Relaxed structures: Cu11Ga3

One point defect at a time was put into Cu11Ga3: Cu vacancy (site 3 of 6); Cu vacancy (site 4 of 6); Ga vacancy (site 2 of 2). The perfect cell has 28 atoms. Its lattice was held, and the atoms relaxed.

Cu11Ga3 (Pm), relaxed in r2SCAN:
{"group": "Pm", "cell": {"a": 4.463, "b": 4.191, "c": 9.273, "beta": 103.92}, "sites": [["Cu", "1a", 0.0009, 0, 0.0001], ["Cu", "1a", 0.2805, 0, 0.5721], ["Cu", "1a", 0.4304, 0, 0.8574], ["Cu", "1a", 0.573, 0, 0.1429], ["Cu", "1a", 0.7087, 0, 0.4281], ["Cu", "1b", 0.0436, 0.5, 0.4289], ["Cu", "1b", 0.1885, 0.5, 0.7121], ["Cu", "1b", 0.4763, 0.5, 0.2876], ["Cu", "1b", 0.6148, 0.5, 0.5708], ["Cu", "1b", 0.7595, 0.5, 0.8569], ["Cu", "1b", 0.9027, 0.5, 0.1429], ["Ga", "1a", 0.1403, 0, 0.2893], ["Ga", "1a", 0.8506, 0, 0.711], ["Ga", "1b", 0.3356, 0.5, 0.9998]]}

Cu11Ga3 (Pm), relaxed in PBEsol:
{"group": "Pm", "cell": {"a": 4.449, "b": 4.173, "c": 9.241, "beta": 103.93}, "sites": [["Cu", "1a", 0, 0, 0.0001], ["Cu", "1a", 0.281, 0, 0.5722], ["Cu", "1a", 0.4303, 0, 0.8575], ["Cu", "1a", 0.5728, 0, 0.1427], ["Cu", "1a", 0.7092, 0, 0.428], ["Cu", "1b", 0.0436, 0.5, 0.4291], ["Cu", "1b", 0.189, 0.5, 0.7119], ["Cu", "1b", 0.477, 0.5, 0.2879], ["Cu", "1b", 0.6146, 0.5, 0.5707], ["Cu", "1b", 0.7591, 0.5, 0.8569], ["Cu", "1b", 0.9023, 0.5, 0.143], ["Ga", "1a", 0.1407, 0, 0.2891], ["Ga", "1a", 0.8513, 0, 0.7111], ["Ga", "1b", 0.3345, 0.5, 0.9999]]}

A neutral Cu vacancy (site 3 of 6) in Cu11Ga3 (Pm), 28-atom cell, relaxed in r2SCAN:
27
Lattice="-4.1906 0 -4.4627 -4.1906 0 4.4627 0 9.0004 -2.2313" pbc="T T T"
Cu -4.191 0.015 -4.46
Cu -4.191 5.148 -4.472
Cu -4.191 7.704 -4.451
Ga -4.191 2.649 -4.415
Cu -6.281 5.129 -2.998
Cu -2.1 5.129 -2.998
Cu -6.276 7.712 -2.99
Cu -2.106 7.712 -2.99
Cu -4.191 1.297 -2.232
Ga -4.191 6.315 -2.245
Cu -6.283 1.302 -0.757
Cu -2.099 1.302 -0.757
Cu -6.29 3.861 -0.758
Cu -2.091 3.861 -0.758
Cu -6.28 6.394 -0.759
Cu -2.101 6.394 -0.759
Ga -6.283 8.997 -0.735
Ga -2.098 8.997 -0.735
Ga -4.191 2.637 -0.086
Cu -4.191 0.005 0.007
Cu -4.191 5.136 -0.031
Cu -4.191 7.713 0.011
Cu -6.289 2.595 1.49
Cu -2.092 2.595 1.49
Cu -4.191 1.297 2.243
Cu -4.191 3.851 2.21
Ga -4.191 6.408 2.212

A neutral Cu vacancy (site 3 of 6) in Cu11Ga3 (Pm), 28-atom cell, relaxed in PBEsol:
27
Lattice="-4.1729 0 -4.4493 -4.1729 0 4.4493 0 8.9693 -2.2247" pbc="T T T"
Cu -4.173 0.016 -4.45
Cu -4.173 5.132 -4.46
Ga -4.173 2.643 -4.392
Cu -4.173 7.679 -4.437
Cu -6.254 5.108 -2.989
Cu -2.092 5.108 -2.989
Cu -6.249 7.684 -2.983
Cu -2.097 7.684 -2.983
Cu -4.173 1.289 -2.224
Ga -4.173 6.288 -2.236
Cu -6.258 1.297 -0.755
Cu -2.088 1.297 -0.755
Cu -6.262 3.849 -0.759
Cu -2.084 3.849 -0.759
Cu -6.253 6.372 -0.754
Cu -2.092 6.372 -0.754
Ga -6.256 8.966 -0.738
Ga -2.09 8.966 -0.738
Ga -4.173 2.628 -0.088
Cu -4.173 0.004 0.003
Cu -4.173 5.12 -0.027
Cu -4.173 7.688 0.01
Cu -6.263 2.589 1.489
Cu -2.082 2.589 1.489
Cu -4.173 1.292 2.236
Cu -4.173 3.835 2.205
Ga -4.173 6.387 2.207

A neutral Cu vacancy (site 4 of 6) in Cu11Ga3 (Pm), 28-atom cell, relaxed in r2SCAN:
27
Lattice="-4.1906 0 -4.4627 -4.1906 0 4.4627 0 9.0004 -2.2313" pbc="T T T"
Ga -4.16 2.57 -4.502
Cu -4.186 5.145 -4.483
Cu -4.193 7.732 -4.453
Cu -6.286 5.123 -2.989
Cu -2.095 5.131 -2.994
Cu -6.286 7.711 -2.973
Cu -2.095 7.712 -2.982
Ga -4.191 6.398 -2.251
Cu -4.18 1.292 -2.24
Cu -4.198 3.838 -2.25
Cu -6.286 3.847 -0.767
Cu -2.095 1.274 -0.746
Cu -2.095 3.866 -0.748
Cu -6.286 6.424 -0.746
Cu -2.095 6.419 -0.747
Cu -4.195 0.009 -0.008
Ga -4.221 2.57 -0.04
Cu -4.195 5.145 -0.02
Cu -4.188 7.732 0.01
Ga -6.286 0.033 1.452
Cu -6.286 2.596 1.473
Cu -2.095 2.575 1.495
Ga -2.095 0.039 1.58
Cu -4.202 1.292 2.223
Cu -4.183 3.838 2.213
Ga -4.19 6.398 2.211
Cu -4.186 0.009 4.455

A neutral Cu vacancy (site 4 of 6) in Cu11Ga3 (Pm), 28-atom cell, relaxed in PBEsol:
27
Lattice="-4.1729 0 -4.4493 -4.1729 0 4.4493 0 8.9693 -2.2247" pbc="T T T"
Ga -4.135 2.556 -4.488
Cu -4.169 5.127 -4.467
Cu -4.174 7.705 -4.44
Cu -6.259 5.105 -2.982
Cu -2.086 5.114 -2.986
Cu -6.259 7.683 -2.968
Cu -2.086 7.687 -2.976
Cu -4.163 1.285 -2.231
Cu -4.18 3.824 -2.242
Ga -4.173 6.378 -2.241
Cu -6.259 3.836 -0.766
Cu -2.086 1.271 -0.745
Cu -2.086 3.852 -0.746
Cu -6.259 6.4 -0.742
Cu -2.086 6.395 -0.743
Cu -4.176 0.007 -0.011
Ga -4.211 2.556 -0.039
Cu -4.177 5.127 -0.018
Cu -4.172 7.705 0.009
Ga -6.259 0.038 1.434
Cu -6.259 2.591 1.475
Cu -2.086 2.569 1.493
Ga -2.086 0.042 1.574
Cu -4.183 1.285 2.219
Cu -4.166 3.824 2.208
Ga -4.173 6.378 2.208
Cu -4.17 0.007 4.438

A neutral Ga vacancy (site 2 of 2) in Cu11Ga3 (Pm), 28-atom cell, relaxed in r2SCAN:
27
Lattice="-4.1906 0 -4.4627 -4.1906 0 4.4627 0 9.0004 -2.2313" pbc="T T T"
Ga -4.191 2.605 -4.47
Cu -4.191 5.162 -4.475
Cu -4.191 7.73 -4.459
Cu -6.289 5.115 -3.003
Cu -2.092 5.115 -3.003
Cu -6.275 7.715 -2.987
Cu -2.107 7.715 -2.987
Cu -4.191 1.306 -2.192
Cu -4.191 3.824 -2.207
Ga -4.191 6.385 -2.237
Cu -6.276 1.306 -0.755
Cu -2.105 1.306 -0.755
Cu -6.272 3.84 -0.762
Cu -2.109 3.84 -0.762
Cu -6.274 6.403 -0.748
Cu -2.107 6.403 -0.748
Cu -4.191 0.049 0
Cu -4.191 5.075 -0.016
Cu -4.191 7.724 0.001
Ga -6.274 0.038 1.487
Ga -2.107 0.038 1.487
Cu -6.281 2.597 1.483
Cu -2.101 2.597 1.483
Cu -4.191 1.316 2.218
Cu -4.191 3.833 2.179
Ga -4.191 6.385 2.201
Cu -4.191 8.985 2.221

A neutral Ga vacancy (site 2 of 2) in Cu11Ga3 (Pm), 28-atom cell, relaxed in PBEsol:
27
Lattice="-4.1729 0 -4.4493 -4.1729 0 4.4493 0 8.9693 -2.2247" pbc="T T T"
Ga -4.173 2.594 -4.457
Cu -4.173 5.142 -4.46
Cu -4.173 7.706 -4.444
Cu -6.261 5.097 -2.993
Cu -2.085 5.097 -2.993
Cu -6.248 7.688 -2.978
Cu -2.097 7.688 -2.978
Cu -4.173 1.304 -2.187
Cu -4.173 3.808 -2.199
Ga -4.173 6.366 -2.228
Cu -6.246 1.304 -0.754
Cu -2.1 1.304 -0.754
Cu -6.244 3.827 -0.76
Cu -2.102 3.827 -0.76
Cu -6.248 6.378 -0.742
Cu -2.098 6.378 -0.742
Cu -4.173 0.053 -0.002
Cu -4.173 5.057 -0.013
Cu -4.173 7.696 0.001
Ga -6.25 0.036 1.479
Ga -2.096 0.036 1.479
Cu -6.249 2.588 1.476
Cu -2.097 2.588 1.476
Cu -4.173 1.308 2.21
Cu -4.173 3.819 2.174
Ga -4.173 6.365 2.199
Cu -4.173 8.958 2.21
